Relaxed structures from a DFT study of CH3I adsorbed on bare Cu(111)

They can include metastable forms and reference structures, such as a clean host or a free molecule. Learned potentials proposed many of the starting structures, and made any amorphous part.

A slab (CCu64H3I), relaxed in r2SCAN+rVV10 with the first 32 atoms held:
69
Lattice="10.07 0 0 -5.035 8.7209 0 0 0 23" pbc="T T F"
Cu 0 1.454 5
Cu 2.518 1.454 5
Cu 5.035 1.454 5
Cu 7.553 1.454 5
Cu -1.259 3.634 5
Cu 1.259 3.634 5
Cu 3.776 3.634 5
Cu 6.294 3.634 5
Cu -2.518 5.814 5
Cu 0 5.814 5
Cu 2.518 5.814 5
Cu 5.035 5.814 5
Cu -3.776 7.994 5
Cu -1.259 7.994 5
Cu 1.259 7.994 5
Cu 3.776 7.994 5
Cu 1.259 0.727 7.056
Cu 3.776 0.727 7.056
Cu 6.294 0.727 7.056
Cu 8.811 0.727 7.056
Cu 0 2.907 7.056
Cu 2.518 2.907 7.056
Cu 5.035 2.907 7.056
Cu 7.553 2.907 7.056
Cu -1.259 5.087 7.056
Cu 1.259 5.087 7.056
Cu 3.776 5.087 7.056
Cu 6.294 5.087 7.056
Cu -2.518 7.267 7.056
Cu 0 7.267 7.056
Cu 2.518 7.267 7.056
Cu 5.035 7.267 7.056
Cu 2.477 0.024 9.087
Cu 5.007 0.016 9.11
Cu 7.506 0.016 9.115
Cu 10.035 0.026 9.091
Cu 1.22 2.199 9.092
Cu 3.74 2.198 9.093
Cu 6.258 2.203 9.101
Cu 8.776 2.202 9.096
Cu -0.036 4.394 9.116
Cu 2.481 4.375 9.088
Cu 4.999 4.382 9.099
Cu 7.516 4.381 9.102
Cu -1.285 6.558 9.111
Cu 1.218 6.565 9.105
Cu 3.746 6.565 9.088
Cu 6.26 6.564 9.093
Cu -0.044 1.48 11.132
Cu 2.467 1.485 11.131
Cu 4.984 1.494 11.128
Cu 7.511 1.489 11.131
Cu 1.22 3.649 11.12
Cu -1.308 3.655 11.132
Cu 3.735 3.655 11.132
Cu 6.247 3.662 11.136
Cu -2.576 5.84 11.13
Cu 2.507 5.822 11.086
Cu 4.997 5.841 11.132
Cu -3.827 8.024 11.13
Cu -1.338 8.041 11.104
Cu 3.745 8.021 11.119
Cu -0.05 5.826 11.176
Cu 1.226 8.034 11.175
I 0.481 7.012 13.606
H 3.099 6.58 14.031
H 2.203 5.023 14.154
C 2.248 6.063 14.465
H 2.178 6.188 15.542

A slab (CCu64H3I), relaxed in r2SCAN+rVV10 with the first 32 atoms held:
69
Lattice="10.07 0 0 -5.035 8.7209 0 0 0 23" pbc="T T F"
Cu 0 1.454 5
Cu 2.518 1.454 5
Cu 5.035 1.454 5
Cu 7.553 1.454 5
Cu -1.259 3.634 5
Cu 1.259 3.634 5
Cu 3.776 3.634 5
Cu 6.294 3.634 5
Cu -2.518 5.814 5
Cu 0 5.814 5
Cu 2.518 5.814 5
Cu 5.035 5.814 5
Cu -3.776 7.994 5
Cu -1.259 7.994 5
Cu 1.259 7.994 5
Cu 3.776 7.994 5
Cu 1.259 0.727 7.056
Cu 3.776 0.727 7.056
Cu 6.294 0.727 7.056
Cu 8.811 0.727 7.056
Cu 0 2.907 7.056
Cu 2.518 2.907 7.056
Cu 5.035 2.907 7.056
Cu 7.553 2.907 7.056
Cu -1.259 5.087 7.056
Cu 1.259 5.087 7.056
Cu 3.776 5.087 7.056
Cu 6.294 5.087 7.056
Cu -2.518 7.267 7.056
Cu 0 7.267 7.056
Cu 2.518 7.267 7.056
Cu 5.035 7.267 7.056
Cu 2.491 0.018 9.114
Cu 5 0.019 9.109
Cu 7.505 0.017 9.115
Cu 10.034 0.022 9.092
Cu 1.221 2.199 9.093
Cu 3.737 2.203 9.09
Cu 6.261 2.203 9.092
Cu 8.777 2.201 9.092
Cu -0.036 4.376 9.085
Cu 2.48 4.38 9.094
Cu 4.999 4.383 9.101
Cu 7.516 4.379 9.096
Cu -1.295 6.571 9.105
Cu 1.221 6.571 9.104
Cu 3.742 6.562 9.096
Cu 6.257 6.563 9.096
Cu -0.045 1.48 11.128
Cu 2.467 1.493 11.124
Cu 4.988 1.522 11.1
Cu 7.514 1.495 11.119
Cu -1.304 3.657 11.13
Cu 1.214 3.657 11.13
Cu 3.727 3.667 11.136
Cu 6.249 3.669 11.135
Cu -2.571 5.833 11.123
Cu -0.046 5.808 11.092
Cu 2.482 5.831 11.121
Cu 4.99 5.841 11.135
Cu -3.83 8.02 11.131
Cu 3.741 8.018 11.129
Cu -1.319 8.014 11.17
Cu 1.227 8.018 11.175
I 0.013 8.244 13.606
H -0.491 5.626 13.936
H 1.214 5.971 14.399
C 0.175 6.264 14.51
H -0.129 6.369 15.547

A slab (CCu64H3I), relaxed in r2SCAN+rVV10 with the first 32 atoms held:
69
Lattice="10.07 0 0 -5.035 8.7209 0 0 0 23" pbc="T T F"
Cu 0 1.454 5
Cu 2.518 1.454 5
Cu 5.035 1.454 5
Cu 7.553 1.454 5
Cu -1.259 3.634 5
Cu 1.259 3.634 5
Cu 3.776 3.634 5
Cu 6.294 3.634 5
Cu -2.518 5.814 5
Cu 0 5.814 5
Cu 2.518 5.814 5
Cu 5.035 5.814 5
Cu -3.776 7.994 5
Cu -1.259 7.994 5
Cu 1.259 7.994 5
Cu 3.776 7.994 5
Cu 1.259 0.727 7.056
Cu 3.776 0.727 7.056
Cu 6.294 0.727 7.056
Cu 8.811 0.727 7.056
Cu 0 2.907 7.056
Cu 2.518 2.907 7.056
Cu 5.035 2.907 7.056
Cu 7.553 2.907 7.056
Cu -1.259 5.087 7.056
Cu 1.259 5.087 7.056
Cu 3.776 5.087 7.056
Cu 6.294 5.087 7.056
Cu -2.518 7.267 7.056
Cu 0 7.267 7.056
Cu 2.518 7.267 7.056
Cu 5.035 7.267 7.056
Cu 2.481 0.022 9.098
Cu 4.997 0.02 9.091
Cu 7.516 0.031 9.111
Cu 10.032 0.021 9.097
Cu 1.224 2.204 9.092
Cu 3.737 2.204 9.09
Cu 6.267 2.196 9.112
Cu 8.765 2.197 9.114
Cu -0.034 4.382 9.094
Cu 2.48 4.381 9.096
Cu 4.996 4.381 9.094
Cu 7.516 4.379 9.099
Cu -1.295 6.561 9.099
Cu 1.222 6.558 9.092
Cu 3.739 6.561 9.095
Cu 6.256 6.561 9.096
Cu -0.023 1.481 11.114
Cu 2.472 1.481 11.133
Cu 4.967 1.476 11.106
Cu -1.294 3.678 11.117
Cu 1.216 3.661 11.133
Cu 3.727 3.66 11.128
Cu 6.237 3.677 11.12
Cu -2.565 5.845 11.131
Cu -0.046 5.841 11.135
Cu 2.47 5.839 11.128
Cu 4.987 5.84 11.133
Cu -3.818 8.018 11.13
Cu -1.31 8.019 11.132
Cu 1.198 8.005 11.106
Cu 3.739 8.004 11.12
Cu 7.503 1.478 11.195
I 7.74 1.572 13.816
H 5.082 1.437 14.107
H 0.739 8.499 14.114
C 5.849 0.785 14.515
H 5.882 0.804 15.6

A slab (CCu64H3I), relaxed in rev-vdW-DF2 with the first 32 atoms held:
69
Lattice="10.204 0 0 -5.102 8.8369 0 0 0 23.3059" pbc="T T F"
Cu 0 1.473 5.066
Cu 2.551 1.473 5.066
Cu 5.102 1.473 5.066
Cu 7.653 1.473 5.066
Cu -1.276 3.682 5.066
Cu 1.276 3.682 5.066
Cu 3.826 3.682 5.066
Cu 6.378 3.682 5.066
Cu -2.551 5.891 5.066
Cu 0 5.891 5.066
Cu 2.551 5.891 5.066
Cu 5.102 5.891 5.066
Cu -3.826 8.1 5.066
Cu -1.276 8.1 5.066
Cu 1.276 8.1 5.066
Cu 3.826 8.1 5.066
Cu 1.276 0.737 7.15
Cu 3.826 0.737 7.15
Cu 6.378 0.737 7.15
Cu 8.928 0.737 7.15
Cu 0 2.946 7.15
Cu 2.551 2.946 7.15
Cu 5.102 2.946 7.15
Cu 7.653 2.946 7.15
Cu -1.276 5.155 7.15
Cu 1.276 5.155 7.15
Cu 3.826 5.155 7.15
Cu 6.378 5.155 7.15
Cu -2.551 7.364 7.15
Cu 0 7.364 7.15
Cu 2.552 7.364 7.15
Cu 5.102 7.364 7.15
Cu 2.527 0.016 9.231
Cu 5.069 0.017 9.226
Cu 7.609 0.016 9.231
Cu 10.171 0.02 9.211
Cu 1.24 2.227 9.212
Cu 3.79 2.23 9.208
Cu 6.348 2.232 9.209
Cu 8.896 2.228 9.212
Cu -0.034 4.432 9.203
Cu 2.517 4.436 9.212
Cu 5.069 4.44 9.219
Cu 7.619 4.436 9.214
Cu 3.795 6.648 9.215
Cu 6.343 6.649 9.214
Cu -1.309 6.657 9.222
Cu 1.241 6.656 9.221
Cu 5.062 1.538 11.245
Cu -0.042 5.884 11.236
Cu -0.041 1.497 11.277
Cu 2.505 1.51 11.271
Cu 7.616 1.508 11.271
Cu -1.317 3.702 11.279
Cu 1.235 3.703 11.279
Cu 3.782 3.713 11.284
Cu 6.338 3.715 11.284
Cu -2.599 5.908 11.268
Cu 2.518 5.906 11.27
Cu 5.061 5.917 11.283
Cu -3.876 8.124 11.279
Cu -1.329 8.118 11.314
Cu 1.249 8.121 11.312
Cu 3.795 8.123 11.278
I -0.046 8.344 13.805
H 0.695 5.798 14.34
H -1.112 5.933 14.414
C -0.157 6.359 14.734
H -0.101 6.514 15.815

A slab (CCu64H3I), relaxed in vdW-DF2 with the first 32 atoms held:
69
Lattice="10.6168 0 0 -5.3084 9.1944 0 0 0 24.2489" pbc="T T F"
Cu 0 1.533 5.271
Cu 2.655 1.533 5.271
Cu 5.308 1.533 5.271
Cu 7.963 1.533 5.271
Cu -1.327 3.831 5.271
Cu 1.327 3.831 5.271
Cu 3.981 3.831 5.271
Cu 6.636 3.831 5.271
Cu -2.655 6.13 5.271
Cu 0 6.13 5.271
Cu 2.655 6.13 5.271
Cu 5.308 6.13 5.271
Cu -3.981 8.428 5.271
Cu -1.327 8.428 5.271
Cu 1.327 8.428 5.271
Cu 3.981 8.428 5.271
Cu 1.327 0.766 7.439
Cu 3.981 0.766 7.439
Cu 6.636 0.766 7.439
Cu 9.289 0.766 7.439
Cu 0 3.065 7.439
Cu 2.655 3.065 7.439
Cu 5.308 3.065 7.439
Cu 7.963 3.065 7.439
Cu -1.327 5.363 7.439
Cu 1.327 5.363 7.439
Cu 3.981 5.363 7.439
Cu 6.636 5.363 7.439
Cu -2.655 7.662 7.439
Cu 0 7.662 7.439
Cu 2.655 7.662 7.439
Cu 5.308 7.662 7.439
Cu 2.63 0.016 9.584
Cu 5.293 0.01 9.604
Cu 7.93 0.01 9.605
Cu 10.594 0.016 9.583
Cu 1.304 2.312 9.586
Cu 3.955 2.312 9.582
Cu 6.612 2.314 9.583
Cu 9.269 2.313 9.583
Cu -0.023 4.607 9.58
Cu 2.63 4.607 9.579
Cu 5.285 4.611 9.588
Cu 7.938 4.611 9.589
Cu -1.352 6.91 9.583
Cu 1.303 6.922 9.601
Cu 3.96 6.91 9.582
Cu 6.612 6.91 9.588
Cu -0.022 1.548 11.741
Cu 2.629 1.548 11.741
Cu 5.279 1.565 11.724
Cu 7.944 1.563 11.724
Cu -1.349 3.846 11.745
Cu 1.304 3.844 11.741
Cu 3.956 3.846 11.746
Cu 6.611 3.849 11.747
Cu -2.68 6.143 11.745
Cu -0.032 6.13 11.717
Cu 2.641 6.129 11.716
Cu 5.287 6.142 11.745
Cu -4.005 8.443 11.745
Cu -1.367 8.439 11.728
Cu 3.974 8.439 11.727
Cu 1.304 8.439 11.807
I 1.306 8.595 14.925
H 0.512 5.987 15.004
H 2.308 6.059 14.954
C 1.406 6.436 15.422
H 1.438 6.371 16.503

A slab (CCu64H3I), relaxed in RPBE with the first 32 atoms held:
69
Lattice="10.3882 0 0 -5.1941 8.9965 0 0 0 23.7268" pbc="T T F"
Cu 0 1.5 5.158
Cu 2.598 1.5 5.158
Cu 5.194 1.5 5.158
Cu 7.792 1.5 5.158
Cu -1.299 3.749 5.158
Cu 1.299 3.749 5.158
Cu 3.895 3.749 5.158
Cu 6.493 3.749 5.158
Cu -2.598 5.998 5.158
Cu 0 5.998 5.158
Cu 2.598 5.998 5.158
Cu 5.194 5.998 5.158
Cu -3.895 8.247 5.158
Cu -1.299 8.247 5.158
Cu 1.299 8.247 5.158
Cu 3.895 8.247 5.158
Cu 1.299 0.75 7.279
Cu 3.895 0.75 7.279
Cu 6.493 0.75 7.279
Cu 9.089 0.75 7.279
Cu 0 2.999 7.279
Cu 2.598 2.999 7.279
Cu 5.194 2.999 7.279
Cu 7.792 2.999 7.279
Cu -1.299 5.248 7.279
Cu 1.299 5.248 7.279
Cu 3.895 5.248 7.279
Cu 6.493 5.248 7.279
Cu -2.598 7.497 7.279
Cu 0 7.497 7.279
Cu 2.598 7.497 7.279
Cu 5.194 7.497 7.279
Cu 2.561 0.022 9.373
Cu 5.169 0.014 9.398
Cu 7.745 0.015 9.399
Cu 10.353 0.021 9.374
Cu 1.262 2.269 9.376
Cu 3.86 2.268 9.376
Cu 6.457 2.268 9.377
Cu 9.057 2.27 9.373
Cu -0.035 4.516 9.373
Cu 2.561 4.518 9.374
Cu 5.158 4.518 9.377
Cu 7.756 4.518 9.379
Cu -1.334 6.767 9.374
Cu 1.263 6.78 9.398
Cu 3.86 6.768 9.379
Cu 6.457 6.768 9.378
Cu -0.041 1.525 11.472
Cu 2.552 1.524 11.467
Cu 5.145 1.539 11.462
Cu 7.756 1.539 11.458
Cu -1.341 3.774 11.473
Cu 1.255 3.771 11.469
Cu 3.851 3.773 11.472
Cu 6.45 3.777 11.471
Cu -2.643 6.021 11.472
Cu -0.054 6.01 11.454
Cu 2.562 6.007 11.46
Cu 5.155 6.02 11.469
Cu -3.938 8.272 11.472
Cu -1.359 8.266 11.456
Cu 3.869 8.273 11.462
Cu 1.253 8.268 11.564
I 1.561 8.501 14.417
H 0.32 6.212 15.174
H -0.87 7.575 15.181
C 0.125 7.242 15.481
H 0.308 7.396 16.548

The free adsorbate (CH3I), relaxed in rev-vdW-DF2:
5
CH3I
C 0.196 0.018 0.127
H 0.965 -0.575 -0.371
H 0.467 1.075 0.16
H -0.022 -0.369 1.125
I -1.606 -0.149 -1.04

The free adsorbate (CH3I), relaxed in vdW-DF2:
5
CH3I
C 0.21 0.02 0.136
H 0.967 -0.571 -0.364
H 0.472 1.07 0.164
H -0.015 -0.366 1.123
I -1.635 -0.152 -1.058

The free adsorbate (CH3I), relaxed in RPBE:
5
CH3I
C 0.198 0.018 0.128
H 0.967 -0.575 -0.37
H 0.469 1.076 0.161
H -0.02 -0.369 1.126
I -1.614 -0.15 -1.045
